Relaxed structures: Fm-3m HoAs(100) on Cmcm NaAlF4(010)

6 cells of HoAs(100) on 5 of NaAlF4(010), with [01-3] along [201]; the film is strained by −1.1% and −4.6% in the plane and +0.9% along its normal. The learned potential PET-MAD placed the film on the substrate, for up to three pairs of terminations. DFT then relaxed up to 6 Å on each side of the interface, with the rest of the substrate held and the rest of the film rigid, and the same atoms of each slab alone.

The interface (30 Al, 24 As, 120 F, 24 Ho and 30 Na atoms), relaxed in r2SCAN+rVV10:
228
Lattice="-7.2127 5.2148 0 -3.6063 -10.4296 0 0 0 44.8" pbc="T T F"
F -3.608 -10.393 6.611
F -3.607 -7.847 6.621
Na -9.018 -6.513 6.602
Na -5.412 -6.513 6.602
F -7.214 -5.179 6.611
F -3.608 -5.179 6.611
F -7.214 -2.632 6.621
F -3.607 -2.632 6.621
Na -9.018 -1.298 6.602
Na -5.412 -1.298 6.602
Na -1.806 -1.298 6.602
F -7.214 0.036 6.611
F -3.608 0.036 6.611
F -7.213 2.583 6.621
F -3.607 2.583 6.621
Al -3.607 -9.125 7.825
Al -7.213 -3.911 7.825
Al -3.607 -3.911 7.825
Al -7.213 1.304 7.825
Al -3.607 1.304 7.825
F -9.017 -3.913 7.92
F -5.41 -3.913 7.92
F -1.804 -3.913 7.92
F -5.41 1.302 7.92
F -1.804 1.302 7.92
F -3.609 -7.828 9.132
F -7.213 -5.219 9.124
F -3.607 -5.219 9.124
F -7.215 -2.613 9.132
F -3.609 -2.613 9.132
F -7.213 -0.004 9.124
F -3.607 -0.004 9.124
F -7.215 2.602 9.132
F -3.609 2.602 9.132
F -7.213 5.211 9.124
F -5.409 -6.518 10.334
F -9.016 -1.303 10.334
F -5.409 -1.303 10.334
F -1.803 -1.303 10.334
F -5.409 3.912 10.334
Al -7.212 -6.519 10.399
Al -3.606 -6.519 10.399
Al -7.212 -1.304 10.399
Al -3.606 -1.304 10.399
Al -7.212 3.911 10.399
F -7.213 -7.764 11.662
F -3.606 -7.764 11.662
F -7.213 -5.274 11.662
F -3.606 -5.274 11.662
F -7.213 -2.549 11.662
F -3.606 -2.549 11.662
F -7.213 -0.059 11.662
F -3.606 -0.059 11.662
F -7.213 2.666 11.662
F -7.213 5.156 11.662
Na -9.016 -3.911 12.016
Na -5.41 -3.911 12.016
Na -1.803 -3.911 12.016
Na -5.41 1.304 12.016
Na -1.803 1.304 12.016
Na -7.213 -6.518 13.63
Na -3.606 -6.518 13.63
Na -7.213 -1.304 13.63
Na -3.606 -1.304 13.63
Na -7.213 3.911 13.63
F -5.41 -7.881 13.984
F -9.016 -5.156 13.984
F -5.41 -5.156 13.984
F -1.803 -5.156 13.984
F -9.016 -2.666 13.984
F -5.41 -2.666 13.984
F -1.803 -2.666 13.984
F -5.41 0.059 13.984
F -1.803 0.059 13.984
F -5.41 2.549 13.984
Al -9.016 -3.911 15.248
Al -5.41 -3.911 15.248
Al -1.803 -3.911 15.248
Al -5.41 1.304 15.248
Al -1.803 1.304 15.248
F -3.606 -9.126 15.311
F -7.213 -3.911 15.311
F -3.606 -3.911 15.311
F -7.213 1.304 15.311
F -3.606 1.304 15.311
F -5.41 -7.822 16.514
F -9.016 -5.215 16.514
F -5.41 -5.215 16.514
F -1.803 -5.215 16.514
F -9.016 -2.607 16.514
F -5.41 -2.607 16.514
F -1.803 -2.607 16.514
F -5.41 0 16.514
F -1.803 0 16.514
F -5.41 2.607 16.514
F -7.213 -6.518 17.718
F -3.606 -6.518 17.718
F -7.213 -1.304 17.718
F -3.606 -1.304 17.718
F -7.213 3.911 17.718
Al -5.41 -6.518 17.781
Al -9.016 -1.304 17.781
Al -5.41 -1.304 17.781
Al -1.803 -1.304 17.781
Al -5.409 3.911 17.781
F -5.41 -7.764 19.045
F -9.016 -5.273 19.045
F -5.41 -5.273 19.045
F -9.016 -2.549 19.045
F -5.41 -2.549 19.045
F -1.803 -2.549 19.045
F -9.016 -0.059 19.045
F -5.41 -0.059 19.045
F -1.803 -0.059 19.045
F -5.41 2.666 19.045
Na -3.606 -9.126 19.398
Na -7.213 -3.911 19.398
Na -3.606 -3.911 19.398
Na -7.213 1.304 19.398
Na -3.606 1.304 19.398
Na -5.41 -6.518 21.013
Na -9.016 -1.304 21.013
Na -5.41 -1.304 21.013
Na -1.803 -1.304 21.013
Na -5.409 3.911 21.013
F -3.606 -10.371 21.367
F -3.606 -7.881 21.367
F -7.213 -5.156 21.367
F -3.606 -5.156 21.367
F -7.213 -2.666 21.367
F -3.606 -2.666 21.367
F -7.213 0.059 21.367
F -3.606 0.059 21.367
F -7.213 2.549 21.367
F -3.606 2.549 21.367
Al -3.592 -9.13 22.632
F -9.014 -3.958 22.647
Al -7.222 -3.904 22.633
Al -3.607 -3.911 22.626
Al -7.203 1.296 22.634
Al -3.621 1.307 22.631
F -5.411 1.35 22.646
F -5.427 -3.893 22.713
F -1.787 -3.93 22.719
F -1.803 1.303 22.784
F -7.26 -7.776 23.88
F -3.543 -7.824 23.902
F -3.652 -5.211 23.87
F -7.324 -2.574 23.853
F -3.567 -2.61 23.869
F -7.092 -0.032 23.855
F -3.675 0.001 23.9
F -7.167 5.169 23.88
F -7.246 -5.146 24.021
F -7.177 2.534 24.023
F -5.402 -6.54 25.05
F -1.812 -1.291 25.042
F -5.418 -1.56 25.117
F -9.009 -1.043 25.111
Al -7.19 -6.508 25.243
Al -3.592 -6.458 25.205
Al -3.62 -1.363 25.204
Al -7.214 -1.303 25.166
Al -7.238 3.899 25.242
F -5.411 3.913 25.268
Na -5.409 -9.12 25.819
F -7.093 -7.843 26.342
F -7.435 -2.586 26.334
F -6.997 -0.02 26.333
F -0.127 0.023 26.337
F -3.519 -7.757 26.356
F -3.702 -5.189 26.402
F -3.511 -2.634 26.397
F -3.682 -0.064 26.355
Na -9.088 -4.05 26.537
Na -1.725 -4.056 26.531
Na -5.491 -3.764 26.529
Na -5.338 1.435 26.538
F -7.165 -5.364 26.632
F -7.262 2.755 26.633
As -4.517 -6.539 29.445
Ho -7.205 -5.682 29.4
As -9.905 -4.769 29.404
As -6.304 -3.063 29.416
As -2.709 -1.313 29.446
As -8.134 0.429 29.415
As -4.533 2.134 29.406
Ho -7.233 3.048 29.402
Ho -3.613 -3.926 29.622
Ho -9.029 -2.165 29.61
Ho -5.41 -0.469 29.61
Ho -1.81 1.289 29.63
As -7.223 -5.67 32.337
Ho -9.908 -4.803 32.339
Ho -4.53 2.167 32.34
As -7.215 3.034 32.338
Ho -4.53 -6.53 32.359
As -3.613 -3.926 32.408
Ho -6.322 -3.071 32.356
As -9.019 -2.182 32.397
Ho -2.696 -1.321 32.359
As -5.419 -0.454 32.397
Ho -8.116 0.435 32.356
As -1.81 1.289 32.406
As -4.515 -6.533 35.24
As -9.925 -4.795 35.24
As -6.318 -3.056 35.24
As -2.712 -1.318 35.24
As -8.121 0.42 35.24
As -4.515 2.158 35.24
Ho -7.218 -5.664 35.27
Ho -3.612 -3.926 35.27
Ho -9.021 -2.188 35.27
Ho -5.415 -0.449 35.27
Ho -1.808 1.289 35.27
Ho -7.218 3.027 35.27
Ho -4.516 -6.531 38.089
Ho -9.925 -4.793 38.089
Ho -6.319 -3.055 38.089
Ho -2.713 -1.317 38.089
Ho -8.122 0.422 38.089
Ho -4.516 2.16 38.089
As -7.219 -5.663 38.256
As -3.612 -3.924 38.256
As -9.022 -2.186 38.256
As -5.416 -0.448 38.256
As -1.809 1.29 38.256
As -7.219 3.029 38.256

The strained slab of Fm-3m HoAs(100) alone (24 As and 24 Ho atoms), relaxed in r2SCAN+rVV10:
48
Lattice="-7.2127 5.2148 0 -3.6063 -10.4296 0 0 0 22.4" pbc="T T F"
As -4.516 -6.536 6.789
As -9.926 -4.797 6.789
As -6.319 -3.059 6.789
As -2.713 -1.321 6.789
As -8.123 0.417 6.789
As -4.516 2.156 6.789
Ho -7.221 -5.666 6.967
Ho -3.615 -3.928 6.967
Ho -9.024 -2.19 6.968
Ho -5.418 -0.452 6.967
Ho -1.812 1.287 6.968
Ho -7.221 3.025 6.967
Ho -4.517 -6.537 9.745
Ho -9.926 -4.798 9.745
Ho -6.32 -3.06 9.745
Ho -2.713 -1.322 9.745
Ho -8.123 0.417 9.745
Ho -4.516 2.155 9.745
As -7.221 -5.667 9.787
As -3.615 -3.929 9.787
As -9.024 -2.191 9.787
As -5.418 -0.453 9.787
As -1.812 1.286 9.787
As -7.221 3.024 9.787
As -4.517 -6.538 12.647
As -9.927 -4.8 12.647
As -6.32 -3.061 12.647
As -2.714 -1.323 12.647
As -8.124 0.415 12.647
As -4.517 2.154 12.647
Ho -7.22 -5.669 12.677
Ho -3.614 -3.931 12.677
Ho -9.023 -2.192 12.677
Ho -5.417 -0.454 12.677
Ho -1.811 1.284 12.677
Ho -7.22 3.022 12.677
Ho -4.518 -6.536 15.496
Ho -9.927 -4.798 15.496
Ho -6.321 -3.06 15.496
Ho -2.715 -1.321 15.496
Ho -8.124 0.417 15.496
Ho -4.518 2.155 15.496
As -7.221 -5.668 15.663
As -3.615 -3.929 15.663
As -9.024 -2.191 15.663
As -5.418 -0.453 15.663
As -1.812 1.286 15.663
As -7.221 3.024 15.663
